Relaxed surfaces of LiRb2TlCl6 (Fm-3m)

Miller indices refer to the conventional cell with roughly a = 10.2 Å. A slab's termination, or an adsorbate's site, needn't be the most stable one. Unless it was free, the lattice is the bulk crystal's, which may come from another functional.

A (110) slab (30 Cl, 5 Li, 10 Rb and 5 Tl atoms), relaxed in r2SCAN+rVV10 with the first 14 atoms held:
50
Lattice="7.2052 0 0 0 10.1897 0 0 0 33.955" pbc="T T F"
Cl 1.78 0 15.155
Cl 5.425 0 15.155
Cl 1.822 5.095 15.197
Cl 5.383 5.095 15.197
Tl 3.603 0 16.978
Rb 0 2.547 16.978
Cl 3.603 2.577 16.978
Li 3.603 5.095 16.978
Rb 0 7.642 16.978
Cl 3.603 7.613 16.978
Cl 1.78 0 18.8
Cl 5.425 0 18.8
Cl 1.822 5.095 18.758
Cl 5.383 5.095 18.758
Cl 1.657 0 8.038
Cl 5.548 0 8.038
Tl 3.603 0 9.555
Cl 3.603 2.72 9.721
Cl 3.603 7.47 9.721
Rb 0 2.281 9.942
Rb 0 7.909 9.942
Li 3.603 5.095 10.087
Cl 1.734 5.095 11.498
Cl 5.471 5.095 11.498
Cl 1.869 0 11.603
Cl 5.336 0 11.603
Li 0 0 13.314
Rb 3.603 2.479 13.326
Rb 3.603 7.71 13.326
Cl 0 2.515 13.396
Tl 0 5.095 13.407
Cl 0 7.674 13.396
Tl 0 5.095 20.548
Li 0 0 20.641
Cl 0 2.515 20.559
Rb 3.603 2.479 20.629
Cl 0 7.674 20.559
Rb 3.603 7.71 20.629
Cl 1.869 0 22.353
Cl 5.336 0 22.353
Cl 1.734 5.095 22.457
Cl 5.471 5.095 22.457
Li 3.603 5.095 23.868
Rb 0 2.281 24.013
Rb 0 7.909 24.013
Cl 3.603 2.72 24.234
Cl 3.603 7.47 24.234
Tl 3.603 0 24.4
Cl 1.657 0 25.917
Cl 5.548 0 25.917
